Relaxed structures: I-42d CuInS2(101) on F-43m InP(110)

3 cells of CuInS2(101) on 4 of InP(110), with [1-3-1] along [1-1-1]; the film is strained by +0.9% and −5.0% in the plane and +1.9% along its normal. The learned potential PET-MAD placed the film on the substrate, for up to three pairs of terminations. DFT then relaxed up to 6 Å on each side of the interface, with the rest of the substrate held and the rest of the film rigid, and the same atoms of each slab alone.

The interface (30 Cu, 74 In, 44 P and 60 S atoms), relaxed in r2SCAN+rVV10:
208
Lattice="8.3241 5.886 0 -8.3241 5.886 0 0 0 60.48" pbc="T T F"
P -2.083 4.235 6.765
P 2.079 4.235 6.765
P -2.083 10.121 6.765
P 2.079 10.121 6.765
In -4.165 5.468 7.426
In -0.003 5.468 7.426
In 4.159 5.468 7.426
In -0.003 11.354 7.426
In -2.079 2.93 8.985
In 2.084 2.93 8.985
In -2.079 8.816 8.985
In 2.084 8.816 8.985
P 0.002 1.466 9.085
P -4.16 7.352 9.085
P 0.002 7.352 9.085
P 4.164 7.352 9.085
P -2.08 4.383 11.119
P 2.082 4.383 11.119
P -2.08 10.269 11.119
P 2.082 10.269 11.119
In -4.16 5.865 11.179
In 0.002 5.865 11.179
In 4.164 5.865 11.179
In 0.002 11.752 11.179
P 0 1.472 13.225
In -2.081 2.943 13.225
In 2.081 2.943 13.225
P -4.162 7.357 13.225
P 0 7.358 13.225
P 4.162 7.357 13.225
In -2.081 8.829 13.225
In 2.081 8.829 13.225
In 0 0 15.306
P -6.243 4.414 15.306
P -2.081 4.415 15.306
P 2.081 4.415 15.306
P 6.243 4.414 15.306
In -4.162 5.886 15.306
In 0 5.886 15.306
In 4.162 5.886 15.306
P 0 1.472 17.387
In -2.081 2.943 17.387
In 2.081 2.943 17.387
P -4.162 7.357 17.387
P 0 7.358 17.387
P 4.162 7.357 17.387
In -2.081 8.829 17.387
In 2.081 8.829 17.387
In 0 0 19.468
P -6.243 4.414 19.468
P -2.081 4.415 19.468
P 2.081 4.415 19.468
P 6.243 4.414 19.468
In -4.162 5.886 19.468
In 0 5.886 19.468
In 4.162 5.886 19.468
P 0 1.472 21.549
In -2.081 2.943 21.549
In 2.081 2.943 21.549
P -4.162 7.357 21.549
P 0 7.358 21.549
P 4.162 7.357 21.549
In -2.081 8.829 21.549
In 2.081 8.829 21.549
P 2.073 4.477 23.582
In -4.188 5.847 23.589
In 4.183 5.883 23.625
P -2.056 10.289 23.624
In 0.024 11.743 23.582
P -2.099 4.407 23.658
In -0.029 5.92 23.701
P 2.07 10.236 23.659
P -0.01 1.601 25.526
In 2.098 2.976 25.611
P -4.124 7.46 25.567
In -2.198 2.871 25.714
P 4.09 7.272 25.743
In -1.986 8.826 25.717
In 2.058 8.853 25.85
P 0.002 7.251 25.935
In -4.213 5.88 27.489
In -8.106 5.981 27.494
P 6.449 4.561 27.67
P 2.13 4.303 27.789
P -2.318 4.222 27.879
P -6.238 4.43 27.902
In 4.21 5.783 27.856
In -0.145 5.564 27.962
S -2.845 7.275 29.419
S 3.135 7.531 29.361
S -0.118 1.69 29.457
In -1.534 9.329 29.93
In -3.661 3.522 30.013
In 1.666 3.308 30.063
S 0.116 5.262 30.669
S -5.415 5.098 30.866
S 5.363 5.193 30.922
In 1.684 7.069 31.331
In -1.279 0.966 31.507
In -3.997 6.916 31.563
S 0.056 8.867 31.875
S 2.873 2.945 32.176
S -2.532 2.989 32.167
Cu -1.116 4.736 32.55
Cu 1.564 10.443 32.605
Cu 4.259 4.653 32.806
S 0.352 0.503 33.288
S -2.371 6.488 33.342
S 3.078 6.534 33.294
Cu -1.066 8.325 33.806
Cu 1.534 2.346 33.925
Cu 4.411 8.31 33.88
S 5.715 4.046 34.417
S -5.415 4.067 34.397
S 0.143 4.088 34.374
In -3.975 5.945 35.146
In 1.575 5.945 35.146
In 7.124 5.945 35.146
S -5.568 7.718 35.785
S -0.018 7.718 35.785
S 5.531 7.718 35.785
In -1.196 3.604 36.427
In 4.353 3.604 36.427
In 1.579 9.49 36.427
S -2.654 5.436 37.182
S 2.895 5.436 37.182
S 0.121 11.322 37.182
Cu 1.601 1.23 37.661
Cu -1.174 7.115 37.661
Cu 4.375 7.115 37.661
S 0.298 2.989 38.297
S -2.477 8.875 38.297
S 3.072 8.875 38.297
Cu -3.953 4.754 38.931
Cu 1.596 4.754 38.931
Cu -1.178 10.64 38.931
S -5.43 6.428 39.407
S 0.119 6.428 39.407
S 5.669 6.428 39.407
In -1.2 2.377 40.166
In -3.975 8.263 40.166
In 1.575 8.263 40.166
S -2.793 4.15 40.806
S 2.756 4.15 40.806
S -0.018 10.036 40.806
In -6.745 5.922 41.447
In -1.196 5.922 41.447
In 4.353 5.922 41.447
S 0.121 1.868 42.203
S -2.654 7.754 42.203
S 2.895 7.754 42.203
Cu -3.949 3.547 42.682
Cu 1.601 3.547 42.682
Cu -1.174 9.433 42.682
S -5.252 5.306 43.317
S 0.298 5.306 43.317
S 5.847 5.306 43.317
Cu -1.178 1.185 43.951
Cu -3.953 7.072 43.951
Cu 1.596 7.072 43.951
S -2.655 2.859 44.428
S 2.894 2.859 44.428
S 0.119 8.745 44.428
In -1.2 4.695 45.187
In 4.349 4.695 45.187
In 1.575 10.581 45.187
S -0.018 0.581 45.826
S -2.793 6.467 45.826
S 2.756 6.467 45.826
In 1.579 2.354 46.468
In -1.196 8.24 46.468
In 4.353 8.24 46.468
S -5.429 4.186 47.223
S 0.121 4.186 47.223
S 5.67 4.186 47.223
Cu -3.949 5.865 47.702
Cu 1.601 5.865 47.702
Cu 7.15 5.865 47.702
S -5.252 7.624 48.338
S 0.298 7.624 48.338
S 5.847 7.624 48.338
Cu -1.217 3.539 48.957
Cu 4.333 3.539 48.957
Cu 1.558 9.425 48.957
S -2.676 5.218 49.473
S 2.874 5.218 49.473
S 0.099 11.104 49.473
In 1.539 1.182 50.191
In -1.236 7.068 50.191
In 4.313 7.068 50.191
S 0.025 3.043 50.814
S -2.749 8.929 50.814
S 2.8 8.929 50.814
In -3.892 4.757 51.626
In 1.658 4.757 51.626
In -1.117 10.643 51.626
S -5.304 6.755 52.169
S 0.245 6.755 52.169
S 5.795 6.755 52.169
Cu -1.514 2.949 52.404
Cu 4.035 2.949 52.404
Cu 1.261 8.835 52.404
Cu -6.815 5.519 53.034
Cu -1.266 5.519 53.034
Cu 4.283 5.519 53.034
S -2.771 4.198 53.724
S 2.778 4.198 53.724
S 0.004 10.084 53.724

The strained slab of I-42d CuInS2(101) alone (30 Cu, 30 In and 60 S atoms), relaxed in r2SCAN+rVV10:
120
Lattice="8.3241 5.886 0 -8.3241 5.886 0 0 0 38.4" pbc="T T F"
S 0.154 1.525 7.018
S -2.62 7.412 7.018
S 2.929 7.412 7.018
In -4.332 3.235 8.267
In 1.217 3.234 8.267
S -5.657 5.245 8.281
S -0.107 5.245 8.281
S 5.442 5.245 8.281
In -1.557 9.121 8.266
In -1.224 1.004 8.951
In -3.998 6.89 8.951
In 1.551 6.89 8.951
S -2.519 2.961 9.85
S 3.03 2.961 9.85
S 0.256 8.848 9.85
Cu -6.658 4.741 10.257
Cu -1.109 4.741 10.257
Cu 4.44 4.741 10.257
S 0.293 0.577 10.896
S -2.482 6.463 10.896
S 3.067 6.463 10.896
Cu 1.587 2.361 11.509
Cu -1.188 8.247 11.509
Cu 4.361 8.247 11.509
S -5.397 4.074 12.037
S 0.153 4.074 12.037
S 5.702 4.074 12.037
In -3.98 5.953 12.785
In 1.57 5.953 12.785
In 7.119 5.953 12.785
S -5.573 7.726 13.424
S -0.023 7.726 13.424
S 5.526 7.726 13.424
In -1.201 3.612 14.065
In 4.348 3.612 14.065
In 1.574 9.498 14.065
S -2.659 5.444 14.821
S 2.89 5.444 14.821
S 0.116 11.33 14.821
Cu 1.596 1.238 15.3
Cu -1.179 7.123 15.3
Cu 4.37 7.123 15.3
S 0.293 2.997 15.935
S -2.482 8.883 15.935
S 3.067 8.883 15.935
Cu -3.958 4.762 16.569
Cu 1.591 4.762 16.569
Cu -1.184 10.648 16.569
S -5.435 6.436 17.046
S 0.114 6.436 17.046
S 5.664 6.436 17.046
In -1.205 2.385 17.805
In -3.98 8.271 17.805
In 1.569 8.271 17.805
S -2.798 4.158 18.445
S 2.751 4.158 18.445
S -0.023 10.044 18.445
In -6.75 5.93 19.086
In -1.201 5.93 19.086
In 4.348 5.93 19.086
S 0.116 1.876 19.841
S -2.659 7.762 19.841
S 2.89 7.762 19.841
Cu -3.954 3.555 20.32
Cu 1.596 3.555 20.32
Cu -1.179 9.441 20.32
S -5.257 5.314 20.956
S 0.293 5.314 20.956
S 5.842 5.314 20.956
Cu -1.183 1.194 21.59
Cu -3.958 7.08 21.59
Cu 1.591 7.08 21.59
S -2.66 2.867 22.067
S 2.889 2.867 22.067
S 0.114 8.753 22.067
In -1.205 4.703 22.826
In 4.344 4.703 22.826
In 1.569 10.589 22.826
S -0.023 0.589 23.465
S -2.798 6.475 23.465
S 2.751 6.475 23.465
In 1.574 2.362 24.106
In -1.201 8.248 24.106
In 4.348 8.248 24.106
S -5.434 4.194 24.862
S 0.116 4.194 24.862
S 5.665 4.194 24.862
Cu -3.954 5.873 25.341
Cu 1.596 5.873 25.341
Cu 7.145 5.873 25.341
S -5.257 7.632 25.976
S 0.293 7.632 25.976
S 5.842 7.632 25.976
Cu -1.222 3.547 26.596
Cu 4.327 3.547 26.596
Cu 1.553 9.433 26.596
S -2.681 5.226 27.111
S 2.869 5.226 27.111
S 0.094 11.112 27.111
In 1.534 1.19 27.829
In -1.241 7.076 27.829
In 4.308 7.076 27.829
S 0.02 3.051 28.452
S -2.754 8.937 28.452
S 2.795 8.937 28.452
In -3.897 4.765 29.265
In 1.653 4.765 29.265
In -1.122 10.651 29.265
S -5.309 6.763 29.807
S 0.24 6.763 29.807
S 5.79 6.763 29.807
Cu -1.519 2.957 30.042
Cu 4.03 2.957 30.042
Cu 1.256 8.843 30.042
Cu -6.82 5.527 30.673
Cu -1.271 5.527 30.673
Cu 4.278 5.527 30.673
S -2.776 4.206 31.363
S 2.773 4.206 31.363
S -0.002 10.092 31.363

The interface (30 Cu, 74 In, 44 P and 60 S atoms), relaxed in r2SCAN+rVV10:
208
Lattice="8.3241 5.886 0 -8.3241 5.886 0 0 0 60.48" pbc="T T F"
P -2.083 4.235 6.765
P 2.079 4.235 6.765
P -2.083 10.121 6.765
P 2.079 10.121 6.765
In -4.165 5.468 7.426
In -0.003 5.468 7.426
In 4.159 5.468 7.426
In -0.003 11.354 7.426
In -2.079 2.93 8.986
In 2.084 2.93 8.986
In -2.079 8.816 8.986
In 2.084 8.816 8.986
P 0.002 1.466 9.086
P -4.16 7.352 9.086
P 0.002 7.352 9.086
P 4.164 7.352 9.086
P -2.08 4.383 11.12
P 2.082 4.383 11.12
P -2.08 10.269 11.12
P 2.082 10.269 11.12
In -4.16 5.865 11.18
In 0.002 5.865 11.18
In 4.164 5.865 11.18
In 0.002 11.752 11.18
P 0 1.472 13.226
In -2.081 2.943 13.226
In 2.081 2.943 13.226
P -4.162 7.357 13.226
P 0 7.358 13.226
P 4.162 7.357 13.226
In -2.081 8.829 13.226
In 2.081 8.829 13.226
In 0 0 15.307
P -6.243 4.414 15.307
P -2.081 4.415 15.307
P 2.081 4.415 15.307
P 6.243 4.414 15.307
In -4.162 5.886 15.307
In 0 5.886 15.307
In 4.162 5.886 15.307
P 0 1.472 17.388
In -2.081 2.943 17.388
In 2.081 2.943 17.388
P -4.162 7.357 17.388
P 0 7.358 17.388
P 4.162 7.357 17.388
In -2.081 8.829 17.388
In 2.081 8.829 17.388
In 0 0 19.469
P -6.243 4.414 19.469
P -2.081 4.415 19.469
P 2.081 4.415 19.469
P 6.243 4.414 19.469
In -4.162 5.886 19.469
In 0 5.886 19.469
In 4.162 5.886 19.469
P 0 1.472 21.55
In -2.081 2.943 21.55
In 2.081 2.943 21.55
P -4.162 7.357 21.55
P 0 7.358 21.55
P 4.162 7.357 21.55
In -2.081 8.829 21.55
In 2.081 8.829 21.55
P 2.044 4.42 23.61
P -2.088 4.457 23.578
In 4.156 5.812 23.561
In -4.18 5.918 23.647
In 0.026 11.712 23.582
In -0.011 5.937 23.662
P -2.067 10.259 23.685
P 2.103 10.252 23.682
In -2.098 2.816 25.504
P 0.028 1.458 25.607
P 4.132 7.295 25.601
In 2.031 2.994 25.719
P -4.151 7.473 25.723
P -0.031 7.374 25.812
In 2.109 8.808 25.835
In -2.059 8.929 25.912
In -4.125 5.611 27.398
P -2.192 4.063 27.641
In -0.201 5.579 27.615
In 4.038 5.783 27.602
In -8.213 5.851 27.635
P 1.989 4.361 27.857
P 6.29 4.563 28.044
P 2.141 10.225 27.963
Cu -2.86 2.865 29.337
Cu 2.171 2.92 29.485
S -1.837 6.902 29.524
Cu -1.16 9.05 29.565
S 1.043 1.058 29.781
S 4.202 7.009 29.818
Cu -6.072 4.998 30.236
Cu 5.439 4.985 30.244
Cu -0.689 5.492 30.764
S 3.835 3.415 30.908
S 0.752 9.233 30.863
S -1.677 3.5 31.134
In 2.431 7.493 31.461
In -3.157 7.328 31.594
In -0.372 1.497 31.723
S -4.813 5.544 32.106
S 6.376 5.581 32.287
S 0.925 5.696 32.267
In 2.421 3.822 32.9
In -3.24 3.841 32.998
In -0.423 9.651 32.986
S 3.679 7.834 33.626
S 1.023 1.964 33.712
S -1.858 7.775 33.676
Cu -5.861 6.105 34.095
Cu -0.332 6.13 34.136
Cu 5.163 6.163 34.144
S -1.634 4.352 34.791
S 3.916 4.352 34.791
S 1.141 10.238 34.791
Cu -0.335 2.587 35.425
Cu -3.11 8.473 35.425
Cu 2.439 8.473 35.425
S -4.587 6.799 35.901
S 0.962 6.799 35.901
S 6.512 6.799 35.901
In -3.132 4.963 36.661
In 2.418 4.963 36.661
In -0.357 10.849 36.661
S 0.825 3.191 37.3
S -1.95 9.077 37.3
S 3.599 9.077 37.3
In -5.902 7.304 37.941
In -0.353 7.304 37.941
In 5.197 7.304 37.941
S -7.36 5.472 38.697
S -1.811 5.472 38.697
S 3.738 5.472 38.697
Cu -0.331 3.793 39.176
Cu 5.218 3.793 39.176
Cu 2.444 9.679 39.176
S -1.634 2.034 39.811
S -4.409 7.92 39.811
S 1.141 7.92 39.811
Cu -0.335 0.269 40.445
Cu -3.11 6.155 40.445
Cu 2.439 6.155 40.445
S -4.587 4.481 40.922
S 0.962 4.481 40.922
S -1.812 10.367 40.922
In -3.132 2.645 41.681
In 2.418 2.645 41.681
In -0.357 8.531 41.681
S 0.825 0.873 42.321
S -1.95 6.759 42.321
S 3.599 6.759 42.321
In -5.902 4.987 42.962
In -0.353 4.987 42.962
In 5.197 4.987 42.962
S -1.811 3.155 43.718
S 3.739 3.155 43.718
S 0.964 9.041 43.718
Cu -0.331 1.475 44.196
Cu -3.106 7.361 44.196
Cu 2.444 7.361 44.196
S -4.409 5.602 44.832
S 1.141 5.602 44.832
S 6.69 5.602 44.832
Cu -3.11 3.837 45.466
Cu 2.439 3.837 45.466
Cu -0.335 9.723 45.466
S 0.962 2.163 45.943
S -1.812 8.049 45.943
S 3.737 8.049 45.943
In -5.906 6.214 46.702
In -0.357 6.214 46.702
In 5.192 6.214 46.702
S -1.95 4.441 47.341
S 3.599 4.441 47.341
S 0.825 10.327 47.341
In -0.353 2.669 47.982
In -3.128 8.555 47.982
In 2.422 8.555 47.982
S -4.549 6.677 48.717
S 1 6.677 48.717
S 6.55 6.677 48.717
Cu -3.134 4.956 49.252
Cu 2.416 4.956 49.252
Cu -0.359 10.842 49.252
S -4.404 3.163 49.868
S 1.145 3.163 49.868
S -1.629 9.049 49.868
Cu -5.782 7.333 50.521
Cu -0.232 7.333 50.521
Cu 5.317 7.333 50.521
S -7.216 5.563 50.901
S -1.666 5.563 50.901
S 3.883 5.563 50.901
In -0.382 3.606 51.809
In -3.157 9.492 51.809
In 2.393 9.492 51.809
S -2.024 1.959 52.504
In -3.496 5.825 52.463
In 2.053 5.825 52.463
In 7.602 5.825 52.463
S -4.799 7.845 52.504
S 0.751 7.845 52.504
S -4.534 4.12 53.731
S 1.016 4.12 53.731
S -1.759 10.006 53.731

The strained slab of I-42d CuInS2(101) alone (30 Cu, 30 In and 60 S atoms), relaxed in r2SCAN+rVV10:
120
Lattice="8.3241 5.886 0 -8.3241 5.886 0 0 0 38.4" pbc="T T F"
S 0.848 0.908 7.027
S -1.927 6.795 7.027
S 3.623 6.795 7.027
Cu 2.353 2.242 7.682
Cu -0.422 8.128 7.682
Cu 5.128 8.128 7.682
Cu -6.226 5.55 8.356
Cu -0.677 5.55 8.356
Cu 4.872 5.55 8.356
S -1.69 3.465 8.576
S 3.859 3.465 8.576
S 1.084 9.351 8.576
In -0.256 1.486 9.139
In -3.031 7.372 9.139
In 2.518 7.372 9.139
S -4.676 5.661 9.929
S 0.873 5.661 9.929
S 6.422 5.661 9.929
In -3.163 3.795 10.567
In 2.386 3.795 10.567
In -0.388 9.681 10.567
S 0.946 1.949 11.294
S -1.829 7.835 11.294
S 3.721 7.835 11.294
Cu -5.914 6.152 11.795
Cu -0.365 6.152 11.795
Cu 5.185 6.152 11.794
S -1.632 4.351 12.423
S 3.917 4.351 12.423
S 1.143 10.237 12.423
Cu -0.333 2.586 13.057
Cu -3.108 8.472 13.057
Cu 2.441 8.472 13.057
S -4.585 6.798 13.534
S 0.964 6.798 13.534
S 6.514 6.798 13.534
In -3.13 4.962 14.293
In 2.42 4.962 14.293
In -0.355 10.848 14.293
S 0.827 3.19 14.932
S -1.948 9.076 14.932
S 3.601 9.076 14.932
In -5.9 7.304 15.573
In -0.351 7.303 15.573
In 5.199 7.303 15.573
S -7.358 5.472 16.329
S -1.809 5.472 16.329
S 3.74 5.472 16.329
Cu -0.329 3.792 16.808
Cu 5.22 3.792 16.808
Cu 2.446 9.678 16.808
S -1.632 2.033 17.443
S -4.407 7.919 17.443
S 1.143 7.919 17.443
Cu -0.333 0.268 18.078
Cu -3.108 6.154 18.078
Cu 2.441 6.154 18.078
S -4.585 4.48 18.554
S 0.964 4.48 18.554
S -1.81 10.366 18.554
In -3.13 2.645 19.313
In 2.42 2.645 19.313
In -0.355 8.531 19.313
S 0.827 0.872 19.953
S -1.948 6.758 19.953
S 3.601 6.758 19.953
In -5.9 4.986 20.594
In -0.351 4.986 20.594
In 5.199 4.986 20.594
S -1.809 3.154 21.35
S 3.74 3.154 21.35
S 0.966 9.04 21.35
Cu -0.329 1.475 21.829
Cu -3.104 7.361 21.829
Cu 2.446 7.361 21.829
S -4.407 5.602 22.464
S 1.143 5.601 22.464
S 6.692 5.601 22.464
Cu -3.108 3.836 23.098
Cu 2.441 3.836 23.098
Cu -0.333 9.722 23.098
S 0.964 2.163 23.575
S -1.81 8.049 23.575
S 3.739 8.049 23.575
In -5.904 6.213 24.334
In -0.355 6.213 24.334
In 5.194 6.213 24.334
S -1.948 4.441 24.973
S 3.601 4.441 24.973
S 0.827 10.326 24.973
In -0.351 2.668 25.615
In -3.126 8.554 25.615
In 2.424 8.554 25.615
S -4.547 6.676 26.349
S 1.002 6.676 26.349
S 6.552 6.676 26.349
Cu -3.132 4.955 26.884
Cu 2.418 4.955 26.884
Cu -0.357 10.841 26.884
S -4.402 3.162 27.5
S 1.147 3.162 27.5
S -1.627 9.048 27.5
Cu -5.78 7.332 28.153
Cu -0.23 7.332 28.153
Cu 5.319 7.332 28.153
S -7.214 5.562 28.533
S -1.664 5.562 28.533
S 3.885 5.562 28.533
In -0.38 3.605 29.441
In -3.155 9.491 29.441
In 2.395 9.491 29.441
S -2.022 1.958 30.136
In -3.494 5.824 30.095
In 2.055 5.824 30.095
In 7.604 5.824 30.095
S -4.797 7.844 30.136
S 0.753 7.844 30.136
S -4.531 4.12 31.363
S 1.018 4.12 31.363
S -1.757 10.005 31.363
